Relaxed point defects in Bi2MoO6 (Pca21)

Each is one defect in a periodic cell, named by the atoms that it adds and removes. Nearby atoms may have rearranged, and its site needn't be the most stable one. Unless it was free, the lattice is the bulk crystal's, which may come from another functional.

Cr in place of one Bi atom (Bi31CrMo16O96, charge -1, atomic moments summing to 3.6 μB), loosely relaxed in r2SCAN:
144
Lattice="0 0 -11.1015 11.0802 0 -5.5507 0 -16.318 0" pbc="T T T"
O 9.794 -12.654 -15.87
O 9.545 -8.136 -15.581
O 9.891 -4.38 -15.525
O 9.76 -16.301 -15.415
O 10.635 -10.532 -14.571
O 7.84 -5.768 -14.552
O 8.717 -2.285 -14.452
Mo 11.053 -12.244 -14.015
Mo 8.229 -4.038 -14.02
Bi 8.572 -9.288 -13.919
Bi 5.707 -6.855 -13.878
Bi 8.155 -15.065 -13.84
Bi 10.921 -1.264 -13.837
O 4.065 -12.636 -13.096
O 9.595 -12.63 -13.095
O 6.796 -3.684 -13.025
O 6.679 -11.824 -12.76
O 10.041 -8.055 -12.849
O 9.412 -4.361 -12.761
O 4.292 -8.134 -12.695
O 7.099 -8.096 -12.691
O 3.926 -4.42 -12.748
O 4.073 -16.309 -12.639
O 9.62 -16.306 -12.624
O 6.838 -0.032 -12.649
O 3.238 -10.512 -11.761
O 8.81 -10.499 -11.753
O 2.29 -13.96 -11.706
O 7.817 -13.945 -11.713
O 5.975 -5.814 -11.736
O 10.634 -2.363 -11.601
O 5.034 -2.345 -11.635
Mo 2.815 -12.247 -11.244
Mo 8.357 -12.218 -11.249
Bi 10.996 -9.35 -11.16
Mo 5.489 -4.102 -11.218
Bi 0.121 -15.075 -11.079
Bi 5.683 -15.075 -11.078
Bi 5.418 -9.361 -11.126
Bi 8.198 -6.806 -11.096
Bi 2.893 -1.267 -11.083
Bi 8.465 -1.293 -11.068
Bi 2.495 -6.823 -10.931
O 4.27 -12.65 -10.329
O 9.794 -12.655 -10.32
O 1.455 -3.73 -10.264
O 6.913 -3.723 -10.215
O 1.655 -11.87 -9.977
O 7.181 -11.84 -9.991
O 9.618 -8.123 -9.983
O 4.278 -4.558 -9.973
O 9.917 -4.574 -10.048
O 4.203 -16.298 -9.866
O 9.756 -16.303 -9.861
O 4.04 -8.139 -9.901
O 6.848 -8.122 -9.928
O 1.43 -0.036 -9.86
O 6.991 -0.038 -9.87
O 1.18 -8.102 -9.719
O 5.083 -10.511 -9.004
O 10.629 -10.522 -9.015
O 7.871 -5.842 -8.965
O 8.808 -2.375 -8.965
O 0.476 -13.967 -8.915
O 6.034 -13.961 -8.927
O 3.22 -2.364 -8.913
O 2.021 -5.867 -8.822
Mo 5.516 -12.244 -8.476
Mo 11.057 -12.232 -8.465
Mo 2.689 -4.071 -8.467
Mo 8.3 -4.09 -8.488
Bi 8.472 -9.393 -8.381
Bi 2.62 -15.07 -8.304
Bi 8.175 -15.076 -8.299
Bi 2.964 -9.449 -8.318
Bi 5.69 -6.882 -8.337
Bi 5.392 -1.267 -8.31
Bi 10.948 -1.273 -8.303
Cr 0.533 -7.052 -8.066
O 4.057 -12.642 -7.563
O 9.609 -12.652 -7.547
O 6.892 -3.7 -7.475
O 1.306 -3.603 -7.459
O 1.139 -11.846 -7.208
O 6.672 -11.85 -7.214
O 9.795 -8.138 -7.195
O 3.869 -4.509 -7.218
O 9.497 -4.444 -7.225
O 4.074 -16.305 -7.093
O 9.63 -16.306 -7.094
O 4.285 -8.161 -7.134
O 7.028 -8.163 -7.144
O 1.304 -0.024 -7.094
O 6.846 -0.033 -7.097
O 1.59 -8.18 -7.044
O 0.377 -5.855 -6.492
O 8.783 -10.532 -6.256
O 7.821 -13.959 -6.152
O 3.26 -10.532 -6.225
O 5.95 -5.813 -6.207
O 5.009 -2.366 -6.193
O 2.289 -13.963 -6.149
O 10.631 -2.327 -6.142
Mo 0.01 -4.147 -5.781
Mo 2.819 -12.249 -5.687
Mo 8.351 -12.238 -5.696
Mo 5.534 -4.078 -5.711
Mo 11.076 -4.072 -5.686
Bi 5.46 -9.401 -5.559
Bi 8.183 -6.85 -5.588
Bi 0.127 -15.064 -5.521
Bi 5.673 -15.081 -5.525
Bi 10.957 -9.358 -5.532
Bi 2.712 -6.86 -5.481
Bi 2.888 -1.278 -5.53
Bi 8.443 -1.284 -5.498
O 4.27 -12.664 -4.773
O 1.457 -3.909 -4.749
O 6.95 -3.64 -4.721
O 1.659 -11.85 -4.431
O 7.18 -11.835 -4.444
O 4.099 -8.142 -4.369
O 6.845 -8.124 -4.365
O 4.37 -4.462 -4.427
O 1.313 -8.133 -4.329
O 1.444 -0.021 -4.316
O 4.214 -0.004 -4.32
O 6.977 -0.041 -4.314
O 5.067 -10.518 -3.454
O 0.498 -13.955 -3.376
O 6.042 -13.954 -3.365
O 3.174 -2.359 -3.39
O 2.404 -5.897 -3.346
Mo 5.52 -12.229 -2.913
Mo 2.737 -4.103 -2.926
Bi 2.626 -15.067 -2.757
Bi 2.921 -9.378 -2.735
Bi 0.173 -6.853 -2.747
Bi 5.384 -1.283 -2.732
O 1.297 -3.754 -1.943
O 1.145 -11.839 -1.658
O 1.479 -8.138 -1.491
O 1.316 -0.022 -1.543
O 0.383 -5.839 -0.612

Cr in place of one Bi atom (Bi31CrMo16O96, charge -3, atomic moments summing to 3.6 μB), loosely relaxed in r2SCAN:
144
Lattice="0 0 -11.1015 11.0802 0 -5.5507 0 -16.318 0" pbc="T T T"
O 9.697 -12.605 -15.723
O 9.543 -8.148 -15.55
O 9.832 -4.401 -15.607
O 9.769 -16.294 -15.445
O 7.807 -5.764 -14.566
O 10.661 -10.483 -14.517
O 8.725 -2.288 -14.49
Mo 8.227 -4.036 -14.051
Bi 8.574 -9.335 -13.885
Bi 5.697 -6.897 -13.871
Bi 10.925 -1.236 -13.862
Bi 8.15 -15.01 -13.828
O 6.84 -3.668 -13.001
O 4.192 -12.582 -12.925
O 9.73 -12.58 -12.927
O 6.808 -11.872 -12.817
O 10.036 -8.07 -12.831
O 3.972 -4.432 -12.812
O 9.46 -4.379 -12.841
O 4.06 -16.303 -12.673
O 9.611 -16.297 -12.656
O 4.288 -8.15 -12.671
O 7.1 -8.109 -12.696
O 6.833 -0.009 -12.666
O 2.335 -14.013 -11.699
O 7.861 -13.995 -11.703
O 3.207 -10.461 -11.702
O 8.786 -10.446 -11.701
O 5.99 -5.808 -11.747
O 5.018 -2.35 -11.658
O 10.618 -2.369 -11.643
Mo 2.79 -12.249 -11.287
Mo 8.337 -12.207 -11.294
Mo 5.476 -4.102 -11.243
Bi 0.123 -15.02 -11.068
Bi 5.689 -15.015 -11.069
Bi 5.393 -9.411 -11.085
Bi 10.975 -9.391 -11.127
Bi 8.196 -6.848 -11.093
Bi 8.456 -1.26 -11.098
Bi 2.889 -1.23 -11.11
Bi 2.501 -6.858 -10.924
O 4.171 -12.597 -10.172
O 9.702 -12.603 -10.171
O 1.402 -3.721 -10.242
O 6.864 -3.713 -10.19
O 9.858 -4.576 -10.12
O 1.556 -11.922 -10.023
O 7.095 -11.882 -10.029
O 9.619 -8.131 -9.964
O 4.228 -4.574 -10.032
O 4.212 -16.288 -9.897
O 9.764 -16.295 -9.894
O 4.033 -8.154 -9.876
O 6.836 -8.137 -9.93
O 1.436 -0.013 -9.878
O 6.997 -0.015 -9.889
O 1.164 -8.11 -9.723
O 10.659 -10.472 -8.956
O 7.849 -5.84 -8.98
O 8.806 -2.375 -8.998
O 0.431 -14.023 -8.913
O 5.993 -14.015 -8.928
O 5.111 -10.46 -8.943
O 3.224 -2.371 -8.943
O 2.007 -5.871 -8.833
Mo 0.007 -12.243 -8.512
Mo 5.55 -12.243 -8.521
Mo 2.697 -4.076 -8.499
Mo 8.303 -4.091 -8.52
Bi 2.616 -15.022 -8.301
Bi 8.169 -15.026 -8.293
Bi 2.98 -9.509 -8.273
Bi 8.487 -9.441 -8.338
Bi 5.685 -6.921 -8.332
Bi 5.395 -1.232 -8.334
Bi 10.946 -1.243 -8.323
Cr 0.532 -7.074 -8.067
O 6.936 -3.699 -7.451
O 4.192 -12.594 -7.39
O 9.732 -12.603 -7.384
O 1.352 -3.601 -7.437
O 1.269 -11.89 -7.269
O 6.802 -11.896 -7.274
O 3.917 -4.521 -7.282
O 9.549 -4.457 -7.304
O 9.793 -8.146 -7.175
O 4.063 -16.297 -7.126
O 9.617 -16.299 -7.124
O 4.284 -8.177 -7.11
O 7.032 -8.179 -7.145
O 1.299 -0.005 -7.113
O 6.838 -0.009 -7.116
O 1.591 -8.203 -7.04
O 0.388 -5.857 -6.498
O 3.237 -10.484 -6.165
O 8.759 -10.482 -6.203
O 5.965 -5.815 -6.213
O 5.003 -2.369 -6.229
O 10.619 -2.329 -6.175
O 2.332 -14.016 -6.143
O 7.864 -14.01 -6.144
Mo 0.002 -4.146 -5.811
Mo 2.795 -12.252 -5.728
Mo 8.326 -12.236 -5.737
Mo 5.524 -4.08 -5.743
Mo 11.067 -4.072 -5.72
Bi 8.176 -6.889 -5.581
Bi 2.883 -1.244 -5.557
Bi 0.128 -15.007 -5.51
Bi 5.678 -15.023 -5.515
Bi 5.441 -9.453 -5.519
Bi 10.94 -9.401 -5.499
Bi 2.711 -6.899 -5.479
Bi 8.434 -1.252 -5.525
O 1.405 -3.895 -4.726
O 6.902 -3.629 -4.701
O 4.171 -12.616 -4.619
O 1.563 -11.899 -4.477
O 7.09 -11.882 -4.481
O 4.319 -4.467 -4.492
O 4.226 -16.313 -4.35
O 4.092 -8.16 -4.351
O 6.831 -8.139 -4.369
O 1.309 -8.151 -4.329
O 1.45 -0.001 -4.335
O 6.981 -0.02 -4.33
O 0.454 -14.01 -3.373
O 5.999 -14.007 -3.36
O 5.096 -10.472 -3.395
O 2.383 -5.89 -3.362
O 3.178 -2.359 -3.421
Mo 0.002 -12.229 -2.96
Mo 5.552 -12.227 -2.951
Mo 2.743 -4.102 -2.954
Bi 2.616 -15.014 -2.753
Bi 5.39 -1.246 -2.763
Bi 2.93 -9.428 -2.689
Bi 0.168 -6.89 -2.749
O 1.339 -3.738 -1.923
O 1.266 -11.887 -1.719
O 1.307 -0.002 -1.562
O 1.477 -8.154 -1.492
O 0.402 -5.834 -0.628

Cr in place of one Bi atom (Bi31CrMo16O96, atomic moments summing to 2.7 μB), loosely relaxed in r2SCAN:
144
Lattice="0 0 -11.1015 11.0802 0 -5.5507 0 -16.318 0" pbc="T T T"
O 9.784 -12.661 -15.854
O 9.554 -8.137 -15.567
O 9.89 -4.403 -15.555
O 9.754 -16.291 -15.416
O 10.627 -10.533 -14.562
O 7.811 -5.746 -14.579
O 8.735 -2.31 -14.453
Mo 11.053 -12.247 -14.011
Mo 8.217 -4.041 -14.007
Bi 8.577 -9.303 -13.912
Bi 5.701 -6.882 -13.885
Bi 10.922 -1.241 -13.851
Bi 8.151 -15.047 -13.837
O 4.076 -12.636 -13.074
O 9.605 -12.637 -13.079
O 6.781 -3.669 -13.043
O 6.693 -11.824 -12.765
O 10.038 -8.059 -12.84
O 3.914 -4.457 -12.773
O 9.401 -4.407 -12.775
O 4.284 -8.142 -12.684
O 7.095 -8.107 -12.692
O 4.073 -16.304 -12.639
O 9.619 -16.299 -12.624
O 6.84 -0.023 -12.644
O 2.288 -13.962 -11.704
O 7.814 -13.947 -11.707
O 3.241 -10.513 -11.747
O 8.815 -10.499 -11.749
O 5.998 -5.794 -11.743
O 5.003 -2.376 -11.649
O 10.603 -2.396 -11.628
Mo 2.809 -12.248 -11.237
Mo 8.356 -12.218 -11.244
Bi 10.993 -9.367 -11.158
Mo 5.486 -4.107 -11.199
Bi 0.123 -15.06 -11.075
Bi 5.682 -15.059 -11.075
Bi 5.415 -9.381 -11.121
Bi 8.207 -6.837 -11.109
Bi 8.454 -1.266 -11.083
Bi 2.887 -1.247 -11.093
Bi 2.503 -6.852 -10.943
O 4.251 -12.655 -10.305
O 9.785 -12.657 -10.305
O 1.475 -3.711 -10.314
O 6.883 -3.697 -10.208
O 9.927 -4.601 -10.077
O 1.634 -11.87 -9.986
O 7.172 -11.835 -9.996
O 9.621 -8.136 -9.973
O 4.241 -4.594 -10.017
O 4.201 -16.295 -9.865
O 9.752 -16.301 -9.865
O 4.046 -8.149 -9.89
O 6.851 -8.131 -9.927
O 1.429 -0.029 -9.858
O 6.986 -0.03 -9.866
O 1.184 -8.117 -9.719
O 5.079 -10.513 -8.997
O 10.623 -10.522 -9.007
O 7.854 -5.815 -8.983
O 8.828 -2.406 -8.986
O 0.476 -13.971 -8.911
O 6.035 -13.961 -8.925
O 1.991 -5.855 -8.856
O 3.245 -2.4 -8.92
Mo 5.519 -12.244 -8.467
Mo 11.058 -12.232 -8.46
Mo 2.664 -4.08 -8.465
Mo 8.296 -4.09 -8.465
Bi 8.473 -9.413 -8.371
Bi 2.617 -15.06 -8.3
Bi 8.175 -15.062 -8.294
Bi 2.959 -9.462 -8.311
Bi 5.685 -6.912 -8.348
Bi 10.951 -1.254 -8.306
Bi 5.398 -1.245 -8.324
Cr 0.524 -7.066 -8.078
O 9.616 -12.653 -7.531
O 4.071 -12.645 -7.538
O 6.901 -3.667 -7.479
O 1.26 -3.586 -7.532
O 9.513 -4.47 -7.251
O 1.151 -11.845 -7.216
O 6.689 -11.846 -7.22
O 9.785 -8.148 -7.183
O 3.829 -4.545 -7.242
O 4.076 -16.303 -7.094
O 9.628 -16.301 -7.093
O 1.584 -8.185 -7.05
O 4.278 -8.167 -7.124
O 7.021 -8.174 -7.143
O 1.304 -0.02 -7.088
O 6.848 -0.027 -7.092
O 0.388 -5.847 -6.509
O 7.819 -13.962 -6.15
O 3.258 -10.531 -6.214
O 8.786 -10.531 -6.242
O 5.969 -5.78 -6.228
O 4.977 -2.405 -6.218
O 10.613 -2.347 -6.154
O 2.286 -13.964 -6.147
Mo 0.013 -4.156 -5.779
Mo 2.813 -12.25 -5.68
Mo 8.349 -12.24 -5.689
Mo 5.534 -4.077 -5.688
Bi 5.456 -9.417 -5.554
Bi 8.191 -6.876 -5.596
Bi 5.673 -15.067 -5.521
Bi 0.127 -15.049 -5.516
Bi 10.951 -9.378 -5.524
Bi 2.717 -6.892 -5.494
Bi 2.877 -1.252 -5.541
Bi 8.439 -1.259 -5.51
O 4.253 -12.665 -4.75
O 1.472 -3.877 -4.821
O 6.932 -3.604 -4.723
O 4.344 -4.497 -4.456
O 1.638 -11.849 -4.438
O 7.168 -11.838 -4.448
O 4.105 -8.148 -4.356
O 6.846 -8.133 -4.366
O 1.319 -8.151 -4.328
O 1.441 -0.015 -4.312
O 4.213 -0.001 -4.321
O 6.974 -0.034 -4.309
O 0.495 -13.959 -3.371
O 6.038 -13.956 -3.361
O 5.067 -10.518 -3.444
O 2.358 -5.873 -3.379
O 3.196 -2.385 -3.402
Mo 5.521 -12.23 -2.905
Mo 2.729 -4.106 -2.917
Bi 2.623 -15.051 -2.752
Bi 0.163 -6.886 -2.757
Bi 2.918 -9.396 -2.733
Bi 5.39 -1.26 -2.743
O 1.269 -3.732 -2.001
O 1.157 -11.838 -1.665
O 1.474 -8.153 -1.495
O 1.317 -0.018 -1.54
O 0.407 -5.823 -0.636
Mo 0.005 -4.077 -0.133

Cr in place of one Bi atom (Bi31CrMo16O96, charge +2, atomic moments summing to 0.9 μB), loosely relaxed in r2SCAN:
144
Lattice="0 0 -11.1015 11.0802 0 -5.5507 0 -16.318 0" pbc="T T T"
O 9.858 -12.631 -15.907
O 9.84 -4.446 -15.642
O 9.783 -16.227 -15.376
O 9.826 -8.132 -15.426
O 10.67 -10.513 -14.602
O 7.786 -5.698 -14.6
O 8.854 -2.333 -14.395
Bi 8.424 -9.428 -13.889
Bi 5.734 -6.842 -13.889
Mo 8.301 -4.043 -13.949
Bi 8.185 -15.013 -13.839
Bi 5.454 -1.257 -13.83
Bi 10.934 -1.227 -13.764
O 4.054 -12.569 -13.128
O 9.599 -12.594 -13.123
O 6.889 -3.648 -12.965
O 9.934 -8.181 -12.886
O 4.039 -4.607 -12.864
O 6.681 -11.837 -12.72
O 7.052 -8.147 -12.69
O 4.177 -8.047 -12.658
O 9.483 -4.489 -12.747
O 4.095 -16.276 -12.627
O 6.868 -16.292 -12.617
O 9.646 -16.22 -12.597
O 3.242 -10.472 -11.781
O 8.758 -10.467 -11.787
O 2.34 -13.916 -11.708
O 7.855 -13.929 -11.663
O 6.061 -5.798 -11.69
O 5.009 -2.368 -11.736
O 10.566 -2.274 -11.694
Bi 2.655 -7.033 -11.259
Mo 2.858 -12.202 -11.235
Mo 8.381 -12.214 -11.237
Mo 5.521 -4.067 -11.219
Bi 2.891 -1.147 -11.175
Bi 5.714 -15.024 -11.052
Bi 10.955 -9.452 -11.139
Bi 5.437 -9.401 -11.097
Bi 8.167 -6.817 -11.075
Bi 8.492 -1.232 -11.068
Bi 0.17 -14.998 -11.023
O 9.871 -12.586 -10.363
O 4.336 -12.578 -10.346
O 1.525 -4.108 -10.199
O 4.212 -4.458 -10.116
O 6.863 -3.632 -10.144
O 9.623 -8.158 -9.965
O 9.82 -4.378 -10.011
O 1.515 -16.273 -9.864
O 1.716 -11.842 -9.947
O 7.256 -11.839 -9.94
O 1.319 -8.297 -9.91
O 4.066 -8.139 -9.939
O 6.861 -8.129 -9.902
O 4.253 0.001 -9.859
O 7.002 -16.304 -9.821
O 9.791 -16.258 -9.832
O 5.184 -10.455 -9.01
O 10.65 -10.483 -8.997
O 7.871 -5.752 -8.967
O 0.529 -13.931 -8.889
O 6.043 -13.927 -8.872
O 8.765 -2.282 -8.907
O 3.256 -2.372 -8.668
Cr 0.148 -7.672 -8.572
O 0.339 -6.131 -8.626
Mo 2.505 -3.956 -8.598
Mo 0.003 -12.211 -8.453
Mo 11.06 -12.211 -8.451
Mo 8.303 -4.005 -8.452
Mo 5.551 -12.208 -8.449
Bi 8.424 -9.407 -8.362
Bi 8.22 -15.053 -8.267
Bi 2.683 -15.05 -8.285
Bi 2.99 -9.49 -8.333
Bi 5.652 -6.871 -8.348
Bi 5.48 -1.217 -8.343
Bi 10.999 -1.206 -8.308
O 3.389 -5.219 -7.768
O 9.575 -12.598 -7.576
O 4.054 -12.533 -7.576
O 1.187 -3.632 -7.485
O 6.968 -3.624 -7.377
O 1.376 -8.264 -7.318
O 9.583 -4.363 -7.264
O 1.131 -11.799 -7.167
O 6.684 -11.819 -7.162
O 9.775 -8.163 -7.156
O 4.251 -8.15 -7.155
O 4.155 -16.315 -7.07
O 9.696 -16.28 -7.057
O 7.025 -8.117 -7.131
O 6.911 -0.045 -7.052
O 1.375 -16.302 -7.04
O 4.793 -2.677 -6.372
O 3.24 -10.455 -6.181
O 8.788 -10.48 -6.198
O 6.063 -5.756 -6.239
O 2.335 -13.911 -6.122
O 7.85 -13.942 -6.126
O 10.799 -2.383 -6.036
O 0.543 -5.734 -5.922
Mo 2.844 -12.2 -5.662
Mo 8.375 -12.236 -5.676
Bi 10.943 -9.523 -5.687
Mo 11.051 -4.168 -5.743
Bi 5.449 -9.362 -5.568
Bi 2.596 -6.859 -5.6
Bi 8.257 -6.895 -5.574
Mo 5.606 -4.088 -5.627
Mo 0.021 -4.044 -5.624
Bi 5.694 -15.071 -5.516
Bi 0.157 -15.004 -5.505
Bi 2.889 -1.229 -5.517
Bi 8.506 -1.214 -5.48
O 4.325 -12.578 -4.784
O 1.382 -3.519 -4.62
O 6.879 -3.428 -4.609
O 4.33 -4.613 -4.515
O 7.249 -11.85 -4.382
O 1.702 -11.823 -4.377
O 1.351 -8.228 -4.405
O 6.966 -8.149 -4.362
O 1.454 -16.314 -4.27
O 4.251 -16.309 -4.306
O 4.169 -8.07 -4.339
O 7.028 -0.015 -4.303
O 2.253 -5.805 -3.504
O 5.159 -10.456 -3.427
O 3.351 -2.411 -3.36
O 0.512 -13.929 -3.338
O 6.026 -13.937 -3.345
Mo 5.54 -12.211 -2.905
Bi 2.979 -9.41 -2.874
Bi 0.126 -6.919 -2.882
Mo 2.797 -4.109 -2.921
Bi 2.67 -14.994 -2.75
O 1.448 -3.722 -1.861
O 1.099 -11.814 -1.604
O 1.478 -8.19 -1.63
O 1.387 -16.313 -1.525
O 0.359 -5.86 -0.783

Cr in place of one Bi atom (Bi31CrMo16O96, charge -2, atomic moments summing to 4.5 μB), loosely relaxed in r2SCAN:
144
Lattice="0 0 -11.1015 11.0802 0 -5.5507 0 -16.318 0" pbc="T T T"
O 9.757 -12.624 -15.805
O 9.541 -8.141 -15.572
O 9.873 -4.386 -15.559
O 9.76 -16.293 -15.43
O 7.825 -5.768 -14.563
O 10.657 -10.506 -14.54
O 8.716 -2.287 -14.468
Mo 11.077 -12.244 -14.035
Mo 8.223 -4.038 -14.035
Bi 8.578 -9.31 -13.905
Bi 5.703 -6.875 -13.879
Bi 8.151 -15.039 -13.837
Bi 10.92 -1.25 -13.85
O 4.124 -12.61 -13.012
O 9.66 -12.602 -13.014
O 6.807 -3.681 -13.02
O 6.738 -11.853 -12.779
O 10.044 -8.063 -12.842
O 3.933 -4.424 -12.769
O 9.422 -4.371 -12.794
O 4.068 -16.301 -12.656
O 4.288 -8.142 -12.684
O 7.099 -8.106 -12.697
O 6.837 -0.02 -12.657
O 9.615 -16.299 -12.639
O 2.32 -13.993 -11.694
O 7.848 -13.971 -11.702
O 3.216 -10.487 -11.728
O 8.793 -10.467 -11.728
O 5.977 -5.813 -11.743
O 10.623 -2.366 -11.631
O 5.029 -2.347 -11.647
Mo 2.802 -12.25 -11.259
Mo 8.35 -12.212 -11.267
Mo 5.482 -4.102 -11.229
Bi 0.126 -15.051 -11.073
Bi 5.69 -15.041 -11.073
Bi 5.405 -9.39 -11.109
Bi 10.988 -9.371 -11.147
Bi 8.195 -6.825 -11.097
Bi 8.458 -1.273 -11.084
Bi 2.892 -1.248 -11.096
Bi 2.496 -6.842 -10.932
O 4.235 -12.62 -10.256
O 9.764 -12.619 -10.255
O 1.441 -3.73 -10.271
O 6.896 -3.723 -10.209
O 9.902 -4.57 -10.076
O 1.622 -11.901 -9.979
O 7.156 -11.861 -9.996
O 9.618 -8.128 -9.976
O 4.26 -4.565 -9.992
O 4.207 -16.288 -9.881
O 9.758 -16.296 -9.878
O 4.035 -8.149 -9.893
O 6.842 -8.131 -9.932
O 1.434 -0.027 -9.87
O 6.994 -0.025 -9.88
O 1.173 -8.106 -9.721
O 5.101 -10.484 -8.971
O 10.653 -10.495 -8.978
O 7.865 -5.843 -8.976
O 8.799 -2.372 -8.979
O 0.446 -14 -8.913
O 6.012 -13.99 -8.927
O 3.218 -2.365 -8.931
O 2.021 -5.87 -8.827
Mo 5.536 -12.244 -8.495
Mo 11.072 -12.232 -8.48
Mo 2.691 -4.073 -8.483
Mo 8.296 -4.089 -8.504
Bi 8.478 -9.42 -8.363
Bi 8.169 -15.051 -8.297
Bi 2.612 -15.05 -8.305
Bi 2.971 -9.481 -8.298
Bi 5.687 -6.903 -8.336
Bi 10.945 -1.257 -8.312
Bi 5.392 -1.247 -8.322
Cr 0.535 -7.064 -8.068
O 4.121 -12.619 -7.479
O 9.662 -12.626 -7.471
O 6.901 -3.707 -7.469
O 1.312 -3.605 -7.47
O 9.511 -4.446 -7.257
O 1.199 -11.874 -7.225
O 6.732 -11.876 -7.235
O 9.792 -8.143 -7.189
O 3.878 -4.504 -7.238
O 4.068 -16.297 -7.11
O 9.622 -16.3 -7.109
O 4.283 -8.171 -7.125
O 7.027 -8.175 -7.146
O 1.299 -0.018 -7.103
O 6.842 -0.02 -7.107
O 1.59 -8.191 -7.047
O 0.38 -5.857 -6.497
O 3.241 -10.508 -6.194
O 8.766 -10.504 -6.227
O 5.944 -5.816 -6.211
O 5.012 -2.362 -6.208
O 10.624 -2.327 -6.16
O 2.316 -13.994 -6.141
O 7.847 -13.986 -6.142
Mo 0.006 -4.147 -5.798
Mo 2.806 -12.252 -5.702
Mo 8.338 -12.237 -5.71
Mo 5.529 -4.077 -5.726
Mo 11.072 -4.072 -5.704
Bi 8.177 -6.866 -5.587
Bi 0.132 -15.036 -5.515
Bi 5.678 -15.048 -5.52
Bi 5.448 -9.429 -5.545
Bi 10.947 -9.377 -5.519
Bi 2.715 -6.882 -5.484
Bi 2.888 -1.259 -5.543
Bi 8.44 -1.265 -5.513
O 1.441 -3.893 -4.759
O 4.234 -12.636 -4.705
O 6.935 -3.64 -4.719
O 1.627 -11.88 -4.435
O 7.148 -11.859 -4.449
O 4.096 -8.153 -4.359
O 6.837 -8.135 -4.371
O 4.354 -4.458 -4.448
O 4.218 -16.311 -4.334
O 1.313 -8.143 -4.331
O 1.448 -0.013 -4.326
O 6.978 -0.029 -4.322
O 0.467 -13.987 -3.372
O 6.015 -13.984 -3.362
O 5.085 -10.494 -3.419
O 2.391 -5.888 -3.364
O 3.177 -2.355 -3.404
Mo 5.537 -12.229 -2.926
Mo 2.74 -4.099 -2.94
Bi 2.616 -15.044 -2.755
Bi 0.169 -6.874 -2.75
Bi 2.922 -9.405 -2.714
Bi 5.385 -1.26 -2.748
O 1.305 -3.744 -1.952
O 1.198 -11.875 -1.674
O 1.31 -0.015 -1.554
O 1.477 -8.147 -1.494
O 0.388 -5.835 -0.63
